Relaxed surfaces of InAgS2 (P41212)

Miller indices refer to the conventional cell with roughly a = 7.0 Å, c = 8.3 Å. A slab's termination, or an adsorbate's site, needn't be the most stable one. Unless it was free, the lattice is the bulk crystal's, which may come from another functional.

A (100) slab (8 Ag, 8 In and 16 S atoms), relaxed in r2SCAN:
32
Lattice="7.0034 0 0 0 8.4227 0 0 0 25.904" pbc="T T F"
S 5.491 4.062 7.003
S 5.695 8.388 7.656
Ag 0.698 4.588 7.806
S 2.217 2.274 7.87
In 1.034 0.175 8.074
S 2.242 6.47 8.206
In 4.758 2.18 8.289
Ag 5.11 5.971 8.486
Ag 1.951 1.937 10.41
In 2.217 6.195 10.687
S 4.633 2.181 10.832
S 4.68 6.269 11.015
S 1.151 4.137 11.503
S 1.212 8.276 11.577
Ag 5.543 0.094 11.815
In 5.663 4.175 11.813
Ag 1.46 4.305 14.089
In 1.34 8.386 14.091
S 5.792 4.065 14.327
S 5.852 8.349 14.401
S 2.323 2.058 14.889
S 2.37 6.393 15.072
In 4.787 1.983 15.217
Ag 5.053 6.148 15.494
Ag 1.894 1.759 17.418
In 2.245 6.391 17.615
S 4.761 2.258 17.698
In 5.969 4.387 17.83
S 4.786 6.486 18.034
Ag 6.305 0.377 18.098
S 1.309 4.176 18.248
S 1.513 8.273 18.901

A (001) slab (8 Ag, 8 In and 16 S atoms), relaxed in r2SCAN:
32
Lattice="7.0034 0 0 0 7.0034 0 0 0 29.2342" pbc="T T F"
S 1.207 5.363 6.881
S 5.007 1.111 7.269
Ag 2.631 0.203 7.585
In 6.169 6.047 7.833
Ag 1.94 4.819 9.217
S 4.682 4.786 9.326
S 2.114 2.15 9.374
In 4.637 2.293 9.407
S 5.678 1.324 11.41
In 1.187 1.273 11.455
Ag 5.657 5.675 11.467
S 1.298 5.757 11.479
Ag 4.709 2.204 13.549
S 2.069 2.251 13.525
In 2.178 4.753 13.546
S 4.684 4.844 13.631
S 1.182 5.661 15.603
Ag 1.207 1.298 15.685
S 5.571 1.25 15.709
In 5.68 5.752 15.688
S 2.176 2.177 17.824
In 4.688 2.229 17.779
S 4.8 4.748 17.755
Ag 2.155 4.83 17.767
In 1.136 1.209 19.827
S 5.615 1.352 19.86
S 1.18 5.72 19.908
Ag 5.441 5.686 20.017
In 2.667 4.458 21.402
Ag 6.133 3.299 21.649
S 1.505 2.391 21.965
S 4.709 5.142 22.353

A (201) slab (16 Ag, 16 In and 32 S atoms), relaxed in r2SCAN with the first 24 atoms held:
64
Lattice="7.0034 0 0 0 18.2433 0 0 0 28.237" pbc="T T F"
S 5.651 11.142 12.031
S 2.25 8.853 12.052
Ag 1.287 11.172 12.082
In 4.754 8.858 12.163
S 1.251 1.763 12.896
S 4.753 3.926 12.933
In 2.249 4.008 12.858
In 5.751 1.681 12.971
Ag 4.789 12.76 13.747
In 1.252 15.074 13.667
S 2.149 12.79 13.798
S 5.752 15.079 13.778
Ag 2.214 7.883 14.507
S 4.854 7.941 14.493
S 1.353 5.526 14.57
Ag 5.716 5.583 14.555
Ag 1.287 0.706 15.316
S 5.651 0.676 15.265
S 2.25 16.63 15.285
In 4.754 16.636 15.396
S 1.251 9.54 16.13
In 2.249 11.785 16.092
In 5.751 9.458 16.204
S 4.753 11.703 16.166
S 5.796 18.147 7.31
S 1.91 15.57 7.455
Ag 4.155 16.458 7.543
In 0.982 17.675 8.25
S 5.386 3.667 8.41
S 2.145 1.469 8.797
In 4.716 1.453 8.993
Ag 0.595 3.54 9.374
S 1.369 12.149 9.548
S 4.822 14.521 9.476
In 2.311 14.405 9.651
In 6.074 12.592 10.146
S 5.706 7.351 10.453
Ag 5.05 4.79 10.572
S 2.176 5.035 10.553
Ag 2.107 0.165 11.101
In 0.972 7.031 11.15
S 4.828 0.226 11.185
S 1.356 15.991 11.27
Ag 5.631 16.084 11.387
S 5.773 4.621 16.941
S 2.248 2.276 16.987
In 1.268 4.535 16.989
Ag 4.954 2.271 17.204
Ag 6.191 13.52 17.266
Ag 2.041 15.345 17.554
S 4.919 15.679 17.665
S 1.461 13.037 17.977
Ag 0.796 7.807 18.284
S 5.47 8.547 18.465
S 2.297 5.977 18.642
In 4.827 6.159 18.709
In 6.081 17.528 18.784
S 1.408 17.189 19.188
In 2.36 1.246 19.319
S 4.908 1.22 19.534
Ag 0.002 3.931 20.838
S 5.296 5.547 21.001
Ag 3.52 3.968 21.072
S 1.74 2.409 21.323

A (112) slab (16 Ag, 16 In and 32 S atoms), relaxed in r2SCAN with the first 24 atoms held:
64
Lattice="9.9043 0 0 0 13.0015 0 0 0 27.2534" pbc="T T F"
In 4.952 0.335 11.566
Ag 0 6.798 11.598
In 1.771 3.048 12.023
Ag 8.084 3.048 12.023
In 3.181 9.549 12.023
Ag 6.773 9.549 12.023
Ag 0 12.3 12.447
In 4.952 5.761 12.479
S 4.881 8.116 13.18
S 0.072 1.676 13.251
S 3.111 4.436 13.544
S 6.793 4.497 13.616
S 1.841 10.828 13.637
S 8.063 10.889 13.709
S 5.024 0.648 14.002
S 9.833 7.21 14.074
Ag 4.952 3.025 14.806
In 0 9.564 14.774
Ag 1.82 5.776 15.231
In 8.133 5.776 15.231
Ag 3.132 12.277 15.231
In 6.723 12.277 15.231
In 0 1.989 15.688
Ag 4.952 8.527 15.656
S 5.195 8.236 7.207
S 7.834 5.323 7.284
S 9.722 1.788 7.534
S 8.053 10.886 7.769
In 8.991 3.821 8.669
In 6.58 6.904 8.686
Ag 5.785 10.145 8.696
Ag 3.422 8.262 8.758
In 8.605 12.994 8.848
Ag 1.714 1.356 9.004
In 9.554 9.82 9.518
Ag 6.025 3.345 9.963
S 4.957 5.495 10.039
S 0.637 12.025 10.102
S 7.07 1.226 10.445
S 8.019 8.075 10.423
S 1.689 8.396 10.367
S 3.446 2.011 10.514
S 0.121 4.447 10.784
S 4.837 11.011 10.827
S 9.789 4.315 16.426
S 5.073 10.878 16.47
S 8.398 0.313 16.739
S 2.118 1.098 16.809
S 3.067 7.25 16.83
S 6.641 6.93 16.886
S 5.589 3.301 17.151
S 0.005 9.83 17.215
Ag 1.073 11.98 17.29
In 4.602 5.505 17.735
Ag 6.666 0.968 18.25
In 3.653 2.331 18.405
Ag 8.374 7.063 18.495
Ag 0.833 5.181 18.557
In 1.628 8.421 18.567
In 4.039 11.504 18.584
S 3.101 4.439 19.485
S 4.77 0.535 19.72
S 0.243 7.09 20.046
S 2.882 10.003 19.969
